Relaxed structures from a DFT study of the Ta vacancy on Si/Ta-terminated C40 TaSi2(11-20)

They can include metastable forms and reference structures, such as a clean host or a free molecule. Learned potentials proposed many of the starting structures, and made any amorphous part.

A slab (48 Si and 23 Ta atoms), relaxed in r2SCAN with the first 24 atoms held:
71
Lattice="6.5569 -8.2733 0 6.5569 8.2733 0 0 0 23" pbc="T T F"
Si 5.464 -5.447 6.5
Si 5.464 -2.826 6.5
Ta 5.464 0 6.5
Ta 12.021 0 6.5
Si 5.464 2.826 6.5
Si 5.464 5.447 6.5
Si 7.65 -3.481 7.635
Si 3.278 3.481 7.635
Si 9.835 3.481 7.635
Si 7.65 4.792 7.635
Ta 7.65 -6.205 7.694
Ta 3.278 -2.068 7.694
Ta 9.835 -2.068 7.694
Ta 7.65 2.068 7.694
Si 1.093 -0.655 7.753
Si 7.65 -0.655 7.753
Si 3.278 0.655 7.753
Si 9.835 0.655 7.753
Ta 5.464 -4.137 8.888
Si 5.464 -1.311 8.888
Si 12.021 -1.311 8.888
Si 5.464 1.311 8.888
Si 12.021 1.311 8.888
Ta 5.464 4.137 8.888
Si 9.833 -0.659 9.967
Si 3.289 -0.65 9.989
Si 1.092 0.666 9.973
Si 7.65 0.653 9.992
Si 7.656 -4.78 10.117
Si 3.267 -3.473 10.088
Si 9.807 -3.462 10.054
Ta 7.628 -2.059 10.104
Ta 3.282 2.081 10.07
Ta 9.841 2.078 10.064
Si 7.661 3.473 10.081
Ta 7.65 6.207 10.082
Si 5.449 -5.442 11.316
Si 5.468 -2.825 11.341
Ta 5.482 -0.019 11.337
Ta 12.021 0.005 11.296
Si 5.445 2.837 11.306
Si 5.484 5.445 11.296
Ta 9.847 -2.037 12.36
Ta 7.658 2.047 12.43
Si 3.253 3.539 12.363
Si 9.811 3.469 12.394
Si 7.639 4.762 12.39
Ta 7.68 -6.2 12.455
Si 7.649 -3.46 12.477
Ta 3.225 -2.07 12.462
Si 1.093 -0.621 12.51
Si 3.284 0.648 12.523
Si 9.822 0.64 12.484
Si 7.663 -0.658 12.626
Ta 5.402 -4.17 13.661
Si 12.018 -1.377 13.697
Ta 5.435 4.158 13.659
Si 5.504 -6.919 13.766
Si 5.486 -1.461 13.773
Si 5.46 1.399 13.763
Si 9.864 -0.758 14.738
Si 7.536 0.643 14.722
Ta 9.728 2.001 14.688
Ta 3.157 2.19 14.662
Ta 7.747 6.199 14.676
Si 7.613 -4.694 14.828
Si 9.727 -3.248 14.755
Si 3.327 -0.562 14.768
Si 1.11 0.62 14.786
Si 7.654 3.457 14.84
Si 3.227 -3.53 14.886

A slab (48 Si and 23 Ta atoms), relaxed in r2SCAN with the first 24 atoms held:
71
Lattice="6.5569 -8.2733 0 6.5569 8.2733 0 0 0 23" pbc="T T F"
Si 5.464 -5.447 6.5
Si 5.464 -2.826 6.5
Ta 5.464 0 6.5
Ta 12.021 0 6.5
Si 5.464 2.826 6.5
Si 5.464 5.447 6.5
Si 7.65 -3.481 7.635
Si 3.278 3.481 7.635
Si 9.835 3.481 7.635
Si 7.65 4.792 7.635
Ta 7.65 -6.205 7.694
Ta 3.278 -2.068 7.694
Ta 9.835 -2.068 7.694
Ta 7.65 2.068 7.694
Si 1.093 -0.655 7.753
Si 7.65 -0.655 7.753
Si 3.278 0.655 7.753
Si 9.835 0.655 7.753
Ta 5.464 -4.137 8.888
Si 5.464 -1.311 8.888
Si 12.021 -1.311 8.888
Si 5.464 1.311 8.888
Si 12.021 1.311 8.888
Ta 5.464 4.137 8.888
Si 3.277 -0.668 9.976
Si 9.843 -0.66 9.976
Si 1.094 0.668 9.976
Si 7.642 0.66 9.976
Si 7.666 -4.806 10.085
Si 3.262 -3.468 10.085
Si 9.822 -3.476 10.077
Ta 7.647 -2.071 10.074
Ta 3.296 2.069 10.1
Ta 9.838 2.071 10.074
Si 7.663 3.477 10.078
Ta 7.632 6.205 10.1
Si 5.444 -5.439 11.308
Si 5.484 -2.834 11.308
Ta 5.454 0.009 11.305
Ta 12.031 -0.009 11.305
Si 5.477 2.868 11.34
Si 5.451 5.405 11.34
Ta 7.66 -6.203 12.426
Si 7.668 -3.513 12.379
Ta 3.268 -2.07 12.426
Ta 9.796 -2.053 12.415
Ta 7.69 2.052 12.416
Si 9.817 3.513 12.379
Si 1.106 -0.661 12.506
Si 7.645 -0.652 12.497
Si 3.265 0.661 12.506
Si 9.84 0.651 12.497
Si 3.365 3.505 12.524
Si 7.564 4.768 12.525
Ta 5.464 -4.137 13.646
Si 5.501 -6.939 13.721
Si 5.427 -1.335 13.721
Si 5.468 1.385 13.68
Si 5.46 6.888 13.681
Ta 7.699 -2.091 14.665
Si 9.817 -0.62 14.747
Si 7.668 0.618 14.747
Ta 3.208 2.063 14.706
Ta 9.785 2.091 14.664
Ta 7.719 6.211 14.706
Si 7.667 -4.775 14.822
Si 9.79 -3.575 14.759
Si 3.261 -3.497 14.823
Si 3.26 -0.617 14.769
Si 1.111 0.617 14.769
Si 7.695 3.576 14.761

A slab (48 Si and 23 Ta atoms), relaxed in r2SCAN with the first 24 atoms held:
71
Lattice="6.5569 -8.2733 0 6.5569 8.2733 0 0 0 23" pbc="T T F"
Si 5.464 -5.447 6.5
Si 5.464 -2.826 6.5
Ta 5.464 0 6.5
Ta 12.021 0 6.5
Si 5.464 2.826 6.5
Si 5.464 5.447 6.5
Si 7.65 -3.481 7.635
Si 3.278 3.481 7.635
Si 9.835 3.481 7.635
Si 7.65 4.792 7.635
Ta 7.65 -6.205 7.694
Ta 3.278 -2.068 7.694
Ta 9.835 -2.068 7.694
Ta 7.65 2.068 7.694
Si 1.093 -0.655 7.753
Si 7.65 -0.655 7.753
Si 3.278 0.655 7.753
Si 9.835 0.655 7.753
Ta 5.464 -4.137 8.888
Si 5.464 -1.311 8.888
Si 12.021 -1.311 8.888
Si 5.464 1.311 8.888
Si 12.021 1.311 8.888
Ta 5.464 4.137 8.888
Si 9.82 -0.667 9.975
Si 3.29 -0.646 10.001
Si 7.638 0.645 10.001
Si 1.101 0.665 9.971
Si 7.661 -4.809 10.1
Si 3.256 -3.474 10.063
Si 9.818 -3.457 10.091
Ta 7.626 -2.072 10.122
Ta 3.298 2.071 10.109
Ta 9.842 2.08 10.051
Si 7.672 3.477 10.063
Ta 7.641 6.196 10.055
Si 5.47 -5.447 11.284
Si 5.423 -2.83 11.298
Ta 12.017 -0.011 11.254
Si 5.511 2.815 11.288
Si 5.455 5.446 11.288
Ta 5.465 0.001 11.372
Si 3.408 3.458 12.282
Si 7.528 -3.399 12.37
Ta 3.238 -2.069 12.425
Si 1.108 -0.67 12.416
Si 9.811 0.666 12.406
Ta 7.689 2.069 12.424
Si 9.841 3.501 12.352
Si 7.64 4.769 12.359
Ta 7.668 -6.229 12.479
Ta 9.815 -2.037 12.471
Si 7.639 -0.597 12.736
Si 3.293 0.605 12.722
Ta 5.42 -4.244 13.667
Si 12.066 -1.303 13.687
Si 11.96 1.26 13.653
Ta 5.497 4.229 13.673
Si 5.5 -1.602 13.785
Si 5.439 1.59 13.811
Ta 8.729 -4.298 14.317
Ta 7.737 6.181 14.65
Si 9.8 -0.452 14.701
Si 1.179 0.479 14.68
Ta 9.77 2.105 14.65
Si 3.267 -3.486 14.839
Si 3.457 -0.764 14.781
Si 7.501 0.769 14.785
Si 7.664 3.491 14.845
Si 10.427 -2.605 15.205
Si 6.865 -5.75 15.316

A slab (48 Si and 23 Ta atoms), relaxed in r2SCAN with the first 24 atoms held:
71
Lattice="6.5569 -8.2733 0 6.5569 8.2733 0 0 0 23" pbc="T T F"
Si 5.464 -5.447 6.5
Si 5.464 -2.826 6.5
Ta 5.464 0 6.5
Ta 12.021 0 6.5
Si 5.464 2.826 6.5
Si 5.464 5.447 6.5
Si 7.65 -3.481 7.635
Si 3.278 3.481 7.635
Si 9.835 3.481 7.635
Si 7.65 4.792 7.635
Ta 7.65 -6.205 7.694
Ta 3.278 -2.068 7.694
Ta 9.835 -2.068 7.694
Ta 7.65 2.068 7.694
Si 1.093 -0.655 7.753
Si 7.65 -0.655 7.753
Si 3.278 0.655 7.753
Si 9.835 0.655 7.753
Ta 5.464 -4.137 8.888
Si 5.464 -1.311 8.888
Si 12.021 -1.311 8.888
Si 5.464 1.311 8.888
Si 12.021 1.311 8.888
Ta 5.464 4.137 8.888
Si 3.284 -0.652 9.976
Si 9.832 -0.656 9.958
Si 1.084 0.666 9.976
Si 7.655 0.662 9.983
Si 7.652 -4.782 10.105
Si 3.277 -3.461 10.105
Si 9.805 -3.474 10.067
Ta 7.63 -2.061 10.112
Ta 3.274 2.072 10.076
Ta 9.842 2.082 10.054
Si 7.664 3.481 10.086
Ta 7.647 6.211 10.091
Si 5.441 -5.433 11.307
Ta 5.481 0.008 11.261
Ta 12.012 -0.018 11.306
Si 5.444 2.835 11.301
Si 5.491 5.425 11.309
Si 5.489 -2.767 11.425
Ta 7.672 -6.22 12.431
Ta 9.859 -2.053 12.356
Ta 7.656 2.077 12.44
Si 3.252 3.519 12.385
Si 9.792 3.472 12.371
Si 7.643 4.782 12.428
Si 7.643 -3.499 12.48
Ta 3.259 -2.081 12.509
Si 1.103 -0.662 12.513
Si 9.78 0.604 12.459
Si 3.32 0.654 12.521
Si 7.65 -0.688 12.562
Ta 5.364 -4.233 13.657
Si 5.439 1.41 13.738
Si 11.966 1.372 13.713
Ta 5.431 4.123 13.666
Si 5.471 6.855 13.753
Si 3.584 -0.603 14.583
Si 0.893 0.625 14.63
Si 9.872 -0.769 14.734
Si 7.466 0.506 14.657
Ta 9.634 1.982 14.657
Ta 3.117 2.093 14.732
Si 7.6 -4.667 14.801
Si 9.738 -3.298 14.754
Ta 7.767 6.25 14.772
Si 3.213 -3.567 14.881
Si 7.608 3.481 14.887
Si 2.249 0.004 16.39

A slab (48 Si and 23 Ta atoms), relaxed in r2SCAN with the first 24 atoms held:
71
Lattice="6.5569 -8.2733 0 6.5569 8.2733 0 0 0 23" pbc="T T F"
Si 5.464 -5.447 6.5
Si 5.464 -2.826 6.5
Ta 5.464 0 6.5
Ta 12.021 0 6.5
Si 5.464 2.826 6.5
Si 5.464 5.447 6.5
Si 7.65 -3.481 7.635
Si 3.278 3.481 7.635
Si 9.835 3.481 7.635
Si 7.65 4.792 7.635
Ta 7.65 -6.205 7.694
Ta 3.278 -2.068 7.694
Ta 9.835 -2.068 7.694
Ta 7.65 2.068 7.694
Si 1.093 -0.655 7.753
Si 7.65 -0.655 7.753
Si 3.278 0.655 7.753
Si 9.835 0.655 7.753
Ta 5.464 -4.137 8.888
Si 5.464 -1.311 8.888
Si 12.021 -1.311 8.888
Si 5.464 1.311 8.888
Si 12.021 1.311 8.888
Ta 5.464 4.137 8.888
Si 9.823 -0.666 9.974
Si 3.29 -0.646 10.001
Si 7.638 0.646 10.001
Si 1.103 0.666 9.973
Si 7.663 -4.813 10.097
Si 3.256 -3.475 10.062
Si 9.821 -3.459 10.095
Ta 7.627 -2.071 10.117
Ta 3.3 2.071 10.115
Ta 9.843 2.08 10.051
Si 7.672 3.476 10.062
Ta 7.641 6.194 10.052
Si 5.473 -5.448 11.286
Si 5.418 -2.823 11.292
Ta 12.02 -0.002 11.254
Si 5.511 2.821 11.29
Si 5.455 5.447 11.287
Ta 5.464 0 11.373
Si 7.519 -3.421 12.329
Si 3.41 3.433 12.312
Ta 3.239 -2.069 12.425
Si 1.109 -0.672 12.411
Si 9.818 0.672 12.408
Ta 7.689 2.069 12.425
Si 9.843 3.503 12.352
Si 7.641 4.77 12.354
Ta 7.672 -6.229 12.479
Ta 9.813 -2.043 12.476
Si 7.64 -0.595 12.734
Si 3.289 0.597 12.73
Ta 5.423 -4.241 13.67
Si 12.068 -1.28 13.678
Si 11.971 1.273 13.671
Ta 5.502 4.237 13.671
Si 5.496 -1.602 13.796
Si 5.434 1.599 13.8
Ta 8.74 -4.168 14.313
Ta 9.766 2.103 14.647
Ta 7.724 6.173 14.648
Si 9.733 -0.465 14.682
Si 1.197 0.47 14.68
Si 3.264 -3.487 14.841
Si 3.446 -0.775 14.789
Si 7.487 0.779 14.792
Si 7.664 3.489 14.842
Si 6.947 -5.724 15.273
Si 10.501 -2.563 15.25

A slab (48 Si and 23 Ta atoms), relaxed in r2SCAN with the first 24 atoms held:
71
Lattice="6.5569 -8.2733 0 6.5569 8.2733 0 0 0 23" pbc="T T F"
Si 5.464 -5.447 6.5
Si 5.464 -2.826 6.5
Ta 5.464 0 6.5
Ta 12.021 0 6.5
Si 5.464 2.826 6.5
Si 5.464 5.447 6.5
Si 7.65 -3.481 7.635
Si 3.278 3.481 7.635
Si 9.835 3.481 7.635
Si 7.65 4.792 7.635
Ta 7.65 -6.205 7.694
Ta 3.278 -2.068 7.694
Ta 9.835 -2.068 7.694
Ta 7.65 2.068 7.694
Si 1.093 -0.655 7.753
Si 7.65 -0.655 7.753
Si 3.278 0.655 7.753
Si 9.835 0.655 7.753
Ta 5.464 -4.137 8.888
Si 5.464 -1.311 8.888
Si 12.021 -1.311 8.888
Si 5.464 1.311 8.888
Si 12.021 1.311 8.888
Ta 5.464 4.137 8.888
Si 3.277 -0.659 9.975
Si 9.838 -0.658 9.975
Si 1.077 0.652 10.001
Si 7.66 0.663 9.966
Si 7.69 3.486 10.043
Si 7.654 -4.795 10.118
Si 3.289 -3.48 10.133
Si 9.819 -3.478 10.088
Ta 7.64 -2.087 10.06
Ta 9.859 2.047 10.128
Ta 3.281 2.064 10.081
Ta 7.649 6.2 10.074
Si 5.459 -5.46 11.346
Ta 5.453 -0.016 11.283
Si 5.45 2.874 11.265
Si 5.491 5.444 11.297
Si 5.496 -2.84 11.351
Ta 11.964 0.002 11.377
Si 7.703 -0.767 12.245
Ta 7.668 2.082 12.336
Ta 7.696 -6.239 12.427
Ta 9.868 -2.053 12.386
Si 3.264 3.52 12.386
Si 9.867 3.501 12.435
Si 7.685 4.77 12.393
Si 7.67 -3.509 12.493
Ta 3.291 -2.039 12.484
Si 1.071 -0.668 12.54
Si 3.264 0.619 12.552
Si 9.832 0.649 12.787
Si 5.367 1.455 13.484
Ta 5.473 -4.146 13.667
Ta 5.472 4.134 13.655
Si 5.472 -6.791 13.805
Si 11.939 -1.386 13.921
Si 5.561 -1.48 14.069
Ta 7.572 0.343 14.434
Si 9.759 -3.384 14.733
Si 1.084 0.592 14.743
Ta 3.253 2.167 14.737
Si 7.697 3.252 14.746
Ta 7.784 6.121 14.687
Si 7.619 -4.816 14.854
Si 3.348 -3.47 14.902
Si 3.332 -0.596 14.851
Si 9.791 -1.02 15.006
Si 5.753 1.973 15.729

A slab (48 Si and 23 Ta atoms), relaxed in r2SCAN with the first 24 atoms held:
71
Lattice="6.5569 -8.2733 0 6.5569 8.2733 0 0 0 23" pbc="T T F"
Si 5.464 -5.447 6.5
Si 5.464 -2.826 6.5
Ta 5.464 0 6.5
Ta 12.021 0 6.5
Si 5.464 2.826 6.5
Si 5.464 5.447 6.5
Si 7.65 -3.481 7.635
Si 3.278 3.481 7.635
Si 9.835 3.481 7.635
Si 7.65 4.792 7.635
Ta 7.65 -6.205 7.694
Ta 3.278 -2.068 7.694
Ta 9.835 -2.068 7.694
Ta 7.65 2.068 7.694
Si 1.093 -0.655 7.753
Si 7.65 -0.655 7.753
Si 3.278 0.655 7.753
Si 9.835 0.655 7.753
Ta 5.464 -4.137 8.888
Si 5.464 -1.311 8.888
Si 12.021 -1.311 8.888
Si 5.464 1.311 8.888
Si 12.021 1.311 8.888
Ta 5.464 4.137 8.888
Si 3.284 -0.653 9.95
Si 9.854 -0.66 9.982
Si 1.083 0.672 9.96
Si 7.645 0.654 9.964
Si 7.662 -4.794 10.094
Si 3.269 -3.468 10.053
Si 9.814 -3.485 10.088
Ta 7.654 -2.059 10.091
Ta 3.285 2.067 10.09
Ta 9.837 2.066 10.107
Si 7.669 3.465 10.052
Ta 7.642 6.197 10.073
Si 5.451 -5.425 11.312
Si 5.492 -2.818 11.304
Ta 5.455 -0.014 11.317
Ta 12.017 -0.005 11.288
Si 5.423 5.41 11.295
Si 5.457 2.811 11.352
Si 1.168 -0.561 12.337
Si 7.66 4.698 12.276
Si 7.665 -3.513 12.394
Ta 3.283 -2.042 12.367
Si 9.853 3.547 12.355
Ta 7.648 -6.185 12.475
Ta 9.841 -2.094 12.459
Si 7.705 -0.644 12.492
Si 3.248 0.625 12.466
Si 9.893 0.682 12.548
Ta 7.712 2.079 12.477
Si 3.34 3.472 12.514
Ta 5.433 -4.064 13.652
Si 5.537 -1.341 13.747
Si 5.331 1.419 13.687
Ta 6.158 6.243 13.744
Si 5.328 -6.709 13.834
Si 0.678 0.327 14.614
Si 7.473 4.023 14.609
Ta 7.904 -2.011 14.707
Si 7.473 0.626 14.651
Ta 2.908 1.83 14.703
Ta 9.533 2.36 14.724
Si 9.873 -3.859 14.819
Si 3.225 -3.194 14.824
Si 3.419 -0.78 14.783
Si 7.571 -4.72 14.916
Si 10.541 -1.618 14.962
Si 9.229 0.083 16.052

A slab (96 Si and 48 Ta atoms), relaxed in r2SCAN with the first 48 atoms held:
144
Lattice="13.1139 -8.2733 0 13.1139 8.2733 0 0 0 23" pbc="T T F"
Si 12.021 -5.447 6.5
Si 5.464 -2.826 6.5
Si 12.021 -2.826 6.5
Si 18.578 -2.826 6.5
Ta 5.464 0 6.5
Ta 12.021 0 6.5
Ta 18.578 0 6.5
Ta 25.135 0 6.5
Si 5.464 2.826 6.5
Si 12.021 2.826 6.5
Si 18.578 2.826 6.5
Si 12.021 5.447 6.5
Si 9.835 -4.792 7.635
Si 16.392 -4.792 7.635
Si 7.65 -3.481 7.635
Si 14.207 -3.481 7.635
Si 9.835 3.481 7.635
Si 16.392 3.481 7.635
Si 7.65 4.792 7.635
Si 14.207 4.792 7.635
Ta 14.207 -6.205 7.694
Ta 3.279 -2.068 7.694
Ta 9.835 -2.068 7.694
Ta 16.392 -2.068 7.694
Ta 7.65 2.068 7.694
Ta 14.207 2.068 7.694
Ta 20.764 2.068 7.694
Ta 9.835 6.205 7.694
Si 1.093 -0.655 7.753
Si 7.65 -0.655 7.753
Si 14.207 -0.655 7.753
Si 20.764 -0.655 7.753
Si 3.278 0.655 7.753
Si 9.835 0.655 7.753
Si 16.392 0.655 7.753
Si 22.949 0.655 7.753
Si 12.021 -6.963 8.888
Ta 12.021 -4.137 8.888
Ta 18.578 -4.137 8.888
Si 5.464 -1.311 8.888
Si 12.021 -1.311 8.888
Si 18.578 -1.311 8.888
Si 5.464 1.311 8.888
Si 12.021 1.311 8.888
Si 18.578 1.311 8.888
Ta 12.021 4.137 8.888
Ta 18.578 4.137 8.888
Si 12.021 6.963 8.888
Si 3.284 -0.657 9.973
Si 9.841 -0.657 9.973
Si 16.398 -0.657 9.973
Si 22.955 -0.657 9.973
Si 1.087 0.657 9.973
Si 7.644 0.657 9.973
Si 14.201 0.657 9.973
Si 20.758 0.657 9.973
Ta 9.84 -6.201 10.078
Si 7.663 -4.801 10.076
Si 14.22 -4.801 10.076
Si 9.822 -3.472 10.076
Si 16.379 -3.472 10.076
Ta 7.645 -2.072 10.078
Ta 14.202 -2.072 10.078
Ta 20.759 -2.072 10.078
Ta 3.283 2.072 10.078
Ta 9.84 2.072 10.078
Ta 16.397 2.072 10.078
Si 7.663 3.472 10.076
Si 14.22 3.472 10.076
Si 9.822 4.801 10.076
Si 16.379 4.801 10.076
Ta 14.202 6.201 10.078
Si 12.013 -5.449 11.307
Si 5.473 -2.825 11.307
Si 12.029 -2.825 11.307
Si 18.586 -2.825 11.307
Ta 5.464 0 11.307
Ta 12.021 0 11.307
Ta 18.578 0 11.307
Ta 25.135 0 11.307
Si 5.456 2.825 11.307
Si 12.013 2.825 11.307
Si 18.57 2.825 11.307
Si 12.029 5.449 11.307
Si 9.83 -4.783 12.388
Si 16.387 -4.783 12.388
Si 7.655 -3.49 12.388
Si 14.212 -3.49 12.388
Si 9.83 3.49 12.388
Si 16.387 3.49 12.388
Si 7.655 4.783 12.388
Si 14.212 4.783 12.388
Ta 14.227 -6.204 12.454
Ta 9.815 -2.069 12.454
Ta 16.372 -2.069 12.454
Ta 22.929 -2.069 12.454
Si 1.097 -0.644 12.504
Si 7.654 -0.644 12.504
Si 14.211 -0.644 12.504
Si 20.768 -0.644 12.504
Si 3.274 0.644 12.504
Si 9.831 0.644 12.504
Si 16.388 0.644 12.504
Si 22.945 0.644 12.504
Ta 7.67 2.069 12.454
Ta 14.227 2.069 12.454
Ta 20.784 2.069 12.454
Ta 16.372 6.204 12.454
Ta 12.021 -4.137 13.657
Ta 18.578 -4.137 13.657
Ta 12.021 4.137 13.657
Ta 18.578 4.137 13.657
Si 12.069 -6.895 13.758
Si 5.417 -1.378 13.758
Si 11.974 -1.378 13.758
Si 18.531 -1.378 13.758
Si 5.512 1.378 13.758
Si 12.069 1.378 13.758
Si 18.625 1.378 13.758
Si 11.974 6.895 13.758
Ta 16.326 -6.192 14.67
Ta 7.716 -2.081 14.67
Ta 14.273 -2.081 14.67
Ta 20.83 -2.081 14.67
Ta 9.769 2.081 14.67
Ta 16.326 2.081 14.67
Ta 22.883 2.081 14.67
Ta 14.273 6.192 14.67
Si 3.275 -0.594 14.774
Si 9.832 -0.595 14.774
Si 16.389 -0.595 14.774
Si 22.946 -0.594 14.774
Si 1.096 0.595 14.774
Si 7.653 0.595 14.774
Si 14.21 0.595 14.774
Si 20.767 0.595 14.774
Si 7.682 -4.798 14.859
Si 14.239 -4.798 14.859
Si 9.803 -3.475 14.859
Si 16.36 -3.475 14.859
Si 7.682 3.475 14.859
Si 14.239 3.475 14.859
Si 9.803 4.798 14.859
Si 16.36 4.798 14.859

A slab (96 Si and 47 Ta atoms), relaxed in r2SCAN with the first 48 atoms held:
143
Lattice="13.1139 -8.2733 0 13.1139 8.2733 0 0 0 23" pbc="T T F"
Si 12.021 -5.447 6.5
Si 5.464 -2.826 6.5
Si 12.021 -2.826 6.5
Si 18.578 -2.826 6.5
Ta 5.464 0 6.5
Ta 12.021 0 6.5
Ta 18.578 0 6.5
Ta 25.135 0 6.5
Si 5.464 2.826 6.5
Si 12.021 2.826 6.5
Si 18.578 2.826 6.5
Si 12.021 5.447 6.5
Si 9.835 -4.792 7.635
Si 16.392 -4.792 7.635
Si 7.65 -3.481 7.635
Si 14.207 -3.481 7.635
Si 9.835 3.481 7.635
Si 16.392 3.481 7.635
Si 7.65 4.792 7.635
Si 14.207 4.792 7.635
Ta 14.207 -6.205 7.694
Ta 3.279 -2.068 7.694
Ta 9.835 -2.068 7.694
Ta 16.392 -2.068 7.694
Ta 7.65 2.068 7.694
Ta 14.207 2.068 7.694
Ta 20.764 2.068 7.694
Ta 9.835 6.205 7.694
Si 1.093 -0.655 7.753
Si 7.65 -0.655 7.753
Si 14.207 -0.655 7.753
Si 20.764 -0.655 7.753
Si 3.278 0.655 7.753
Si 9.835 0.655 7.753
Si 16.392 0.655 7.753
Si 22.949 0.655 7.753
Si 12.021 -6.963 8.888
Ta 12.021 -4.137 8.888
Ta 18.578 -4.137 8.888
Si 5.464 -1.311 8.888
Si 12.021 -1.311 8.888
Si 18.578 -1.311 8.888
Si 5.464 1.311 8.888
Si 12.021 1.311 8.888
Si 18.578 1.311 8.888
Ta 12.021 4.137 8.888
Ta 18.578 4.137 8.888
Si 12.021 6.963 8.888
Si 3.282 -0.653 9.977
Si 9.844 -0.659 9.983
Si 16.391 -0.659 9.965
Si 22.959 -0.654 9.974
Si 1.088 0.663 9.973
Si 7.644 0.657 9.975
Si 14.207 0.653 9.988
Si 20.76 0.658 9.973
Ta 9.839 -6.202 10.075
Ta 16.397 -6.197 10.072
Si 7.662 -4.8 10.082
Si 14.215 -4.781 10.108
Si 9.823 -3.47 10.079
Si 16.368 -3.463 10.054
Ta 7.643 -2.07 10.084
Ta 14.187 -2.062 10.096
Ta 20.765 -2.07 10.075
Ta 9.839 2.072 10.08
Ta 16.401 2.078 10.068
Si 7.661 3.471 10.08
Si 14.219 3.47 10.077
Si 9.823 4.801 10.077
Si 16.378 4.803 10.085
Ta 14.2 6.203 10.082
Si 12.008 -5.442 11.312
Si 5.467 -2.82 11.314
Si 12.028 -2.827 11.33
Si 18.6 -2.827 11.294
Ta 5.458 0.009 11.312
Ta 12.04 -0.025 11.329
Ta 18.578 0.001 11.295
Ta 25.138 0.003 11.311
Si 5.456 2.83 11.307
Si 12.007 2.824 11.307
Si 18.564 2.831 11.309
Si 12.029 5.444 11.312
Ta 14.24 -6.201 12.441
Si 9.811 -4.782 12.38
Si 16.372 -4.734 12.366
Si 7.645 -3.49 12.393
Ta 9.793 -2.066 12.444
Ta 16.408 -2.041 12.356
Ta 14.219 2.05 12.435
Si 9.828 3.492 12.387
Si 16.386 3.467 12.409
Si 7.652 4.778 12.394
Si 14.209 4.771 12.389
Si 14.208 -3.462 12.465
Ta 22.928 -2.065 12.455
Si 1.103 -0.626 12.509
Si 7.642 -0.637 12.511
Si 20.765 -0.642 12.506
Si 9.836 0.633 12.506
Si 16.385 0.64 12.488
Si 22.941 0.647 12.503
Si 3.278 0.659 12.52
Ta 7.674 2.068 12.46
Ta 20.771 2.066 12.459
Ta 16.362 6.202 12.48
Si 14.229 -0.664 12.611
Si 12.067 -6.894 13.75
Ta 11.966 -4.155 13.656
Ta 18.563 -4.117 13.654
Si 18.564 -1.383 13.694
Ta 12.016 4.127 13.662
Ta 18.572 4.132 13.664
Si 12.043 -1.466 13.754
Si 5.413 -1.366 13.773
Si 5.488 1.408 13.766
Si 12.049 1.359 13.761
Si 18.614 1.355 13.771
Si 11.985 6.901 13.764
Ta 16.289 -6.086 14.658
Ta 7.711 -2.077 14.675
Ta 20.831 -2.079 14.678
Si 16.414 -0.774 14.739
Si 14.127 0.615 14.709
Ta 16.297 1.999 14.695
Ta 9.751 2.087 14.672
Ta 22.879 2.088 14.669
Ta 14.303 6.198 14.671
Si 14.175 -4.708 14.814
Si 16.298 -3.256 14.752
Si 9.865 -0.604 14.753
Si 22.947 -0.588 14.77
Si 3.283 -0.539 14.791
Si 1.097 0.634 14.776
Si 7.647 0.591 14.773
Si 20.765 0.596 14.786
Si 7.674 -4.795 14.862
Si 9.786 -3.468 14.881
Si 7.666 3.483 14.863
Si 14.23 3.452 14.852
Si 16.359 4.738 14.873
Si 9.8 4.806 14.858
